Relaxed structures from a DFT study of these cases:
- a full inhibitor layer of ethanol (bound by EtOH → C2H5O* + H*, opening a bond of the surface) on amorphous Si3N4 with 4.3 NH2 and 4.3 NH per nm²
- an inhibitor layer of ethanol (bound by EtOH → C2H5O* + H*, opening a bond of the surface) on amorphous Si3N4 with 4.3 NH2 and 4.3 NH per nm²

They can include metastable forms and reference structures, such as a clean host or a free molecule. Learned potentials proposed many of the starting structures, and made any amorphous part.

A slab (H28N46Si31), relaxed in r2SCAN+rVV10 with the first 39 atoms held:
105
Lattice="10.7284 0 0 0.5929 10.8538 0 0 0 27.5" pbc="T T F"
H 2.188 4.547 6
H 5.754 2.33 6.18
H 10.494 4.261 6.169
H 3.997 7.335 6.398
H 6.981 8.052 6.417
H 3.483 2.948 6.589
H 6.258 10.457 6.727
H 5.228 4.859 6.786
Si 1.007 4.577 6.898
H 1.956 8.568 7.009
H 10.335 1.802 7.178
N 3.734 6.919 7.282
Si 5.192 1.868 7.478
N 3.711 2.662 7.536
N 8.811 6.255 7.483
H 2.967 10.382 7.474
N 5.474 0.144 7.553
H 8.732 0.884 7.605
H 11.187 8.916 7.608
N 0.959 6.191 7.706
Si 7.428 7.49 7.714
N 8.138 0.096 7.828
Si 4.791 5.75 7.882
Si 2.231 7.385 7.867
N 10.335 8.554 8.019
N 1.193 3.546 8.275
Si 10.277 6.88 8.401
N 3.258 10.443 8.433
Si 10.619 2.415 8.501
N 6.178 6.616 8.522
Si 6.697 0.455 8.707
N 6.376 2.136 8.839
Si 2.889 3.427 8.774
Si 9.291 9.658 8.783
Si 8.696 4.95 8.914
N 7.897 8.588 8.904
N 9.094 3.269 8.985
N 3.942 4.813 9.137
N 2.371 7.853 9.543
Si 2.257 0.798 9.613
N 0.538 1.137 9.559
Si 3.481 9.263 9.636
Si 7.499 3.028 9.838
N 9.797 5.968 9.784
N 7.275 4.74 9.893
N 3.077 2.261 9.996
N 4.981 8.65 10.038
Si 6.644 8.912 10.04
Si 6.421 6.198 10.215
N 7.101 10.528 10.346
N 9.647 10.525 10.316
Si 3.919 5.091 10.824
N 3.411 10.564 10.809
Si 10.531 0.267 10.905
Si 1.96 7.062 11.11
N 7.036 7.585 11.091
N 5.006 6.283 11.236
N 2.295 5.337 11.286
Si 10.019 5.746 11.443
N 7.794 2.454 11.456
Si 8.425 10.337 11.507
Si 3.657 2.448 11.619
N 4.642 3.788 11.595
Si 4.708 7.934 11.635
N 0.954 9.668 11.608
N 10.505 4.111 11.795
N 11.101 7.045 11.767
N 4.74 1.26 12.233
N 3.033 7.982 12.156
N 10.508 1.352 12.279
Si 9.446 2.753 12.274
Si 4.369 10.701 12.257
Si 1.425 4.237 12.37
Si 10.619 8.571 12.424
N 8.938 8.856 12.365
Si 6.454 1.77 12.54
H 5.107 4.012 12.471
N 8.717 6.02 12.521
N 2.227 2.706 12.579
Si 7.893 7.501 12.555
N 5.271 9.268 12.636
Si 2.13 9.355 12.836
N 7.403 0.395 12.897
H 8.506 5.272 13.17
Si 1.308 1.397 13.277
N 2.943 10.803 13.321
H 5.272 9.064 13.628
H 7.874 10.679 13.721
N 6.202 2.871 13.826
N 9.052 3.211 13.912
N 0.843 8.809 13.877
N 1.296 4.837 14.002
N 7 7.471 14.037
H 0.941 5.784 14.068
H 6.994 3.359 14.22
H 9.838 3.713 14.315
H 8.838 2.425 14.516
H 5.445 2.706 14.469
H 2.155 4.779 14.535
H 7.172 6.669 14.627
H 0.946 8.138 14.624
H 6.995 8.301 14.609
N 1.025 1.757 14.921
H 0.743 2.689 15.182
H 0.608 1.05 15.507

A slab (C4H40N46O2Si31), relaxed in r2SCAN+rVV10 with the first 39 atoms held:
123
Lattice="10.7284 0 0 0.5929 10.8538 0 0 0 27.5" pbc="T T F"
H 2.188 4.547 6
H 5.754 2.33 6.18
H 10.494 4.261 6.169
H 3.997 7.335 6.398
H 6.981 8.052 6.417
H 3.483 2.948 6.589
H 6.258 10.457 6.727
H 5.228 4.859 6.786
Si 1.007 4.577 6.898
H 1.956 8.568 7.009
H 10.335 1.802 7.178
N 3.734 6.919 7.282
Si 5.192 1.868 7.478
N 3.711 2.662 7.536
N 8.811 6.255 7.483
H 2.967 10.382 7.474
N 5.474 0.144 7.553
H 8.732 0.884 7.605
H 11.187 8.916 7.608
N 0.959 6.191 7.706
Si 7.428 7.49 7.714
N 8.138 0.096 7.828
Si 4.791 5.75 7.882
Si 2.231 7.385 7.867
N 10.335 8.554 8.019
N 1.193 3.546 8.275
Si 10.277 6.88 8.401
N 3.258 10.443 8.433
Si 10.619 2.415 8.501
N 6.178 6.616 8.522
Si 6.697 0.455 8.707
N 6.376 2.136 8.839
Si 2.889 3.427 8.774
Si 9.291 9.658 8.783
Si 8.696 4.95 8.914
N 7.897 8.588 8.904
N 9.094 3.269 8.985
N 3.942 4.813 9.137
N 2.371 7.853 9.543
N 0.522 1.159 9.543
Si 2.234 0.786 9.612
Si 3.475 9.244 9.619
Si 7.534 3.029 9.797
N 9.8 5.954 9.785
N 7.262 4.735 9.873
N 3.073 2.232 10.006
Si 6.617 8.904 10.039
N 4.949 8.606 10.06
Si 6.424 6.191 10.214
N 7.007 10.533 10.339
N 9.519 10.69 10.285
Si 10.434 0.338 10.839
Si 3.955 4.999 10.847
N 3.321 10.518 10.811
Si 1.983 6.998 11.107
N 7.006 7.588 11.106
N 2.331 5.268 11.293
N 5.027 6.207 11.255
N 0.843 9.659 11.3
N 8.076 2.578 11.373
Si 10.053 5.75 11.449
H 1.843 9.62 11.415
Si 8.321 10.432 11.492
N 4.633 3.664 11.624
Si 3.615 2.345 11.668
N 0.402 7.042 11.729
Si 4.689 7.855 11.651
N 10.577 4.138 11.833
H 7.32 2.565 12.048
N 2.995 7.887 12.208
N 8.981 8.922 12.232
N 10.482 1.312 12.283
Si 9.557 2.791 12.278
Si 10.664 8.612 12.285
Si 4.137 10.532 12.32
N 4.481 1.083 12.426
H 5.23 3.833 12.425
Si 1.481 4.188 12.415
N 8.777 6.083 12.548
Si 7.944 7.576 12.525
N 2.171 2.591 12.607
N 5.179 9.184 12.668
N 7.237 0.366 12.945
H 8.334 5.307 13.023
Si 1.222 1.244 13.295
N 2.758 10.595 13.386
Si 5.787 1.098 13.525
Si 2.405 8.884 13.594
H 7.819 0.024 13.704
H 5.191 8.986 13.662
N 0.708 8.745 13.838
N 9.074 3.116 13.927
N 6.152 2.696 14.016
N 1.424 4.819 14.037
N 7.115 7.598 14.042
H 7.119 3.002 14.147
H 1.108 5.782 14.084
H 9.641 3.858 14.327
H 6.911 8.505 14.438
H 9.2 2.306 14.527
H 2.304 4.766 14.537
H 11.153 8.08 14.549
H 5.503 3.209 14.594
H 7.548 7.018 14.747
O 5.268 0.223 14.84
N 0.786 1.577 14.931
O 3.222 8.291 14.889
H 0.767 2.56 15.178
H 1.364 1.078 15.593
H 7.062 0.551 15.856
H 3.8 9.988 15.905
C 6.046 0.171 16.03
C 3.351 9.011 16.112
H 6.736 9.974 16.325
H 5.195 8.023 16.587
H 2.36 9.179 16.555
H 5.346 2.022 16.88
C 4.223 8.207 17.05
C 5.392 0.964 17.142
H 4.376 0.609 17.317
H 3.767 7.239 17.268
H 4.376 8.741 17.989
H 5.961 0.864 18.069
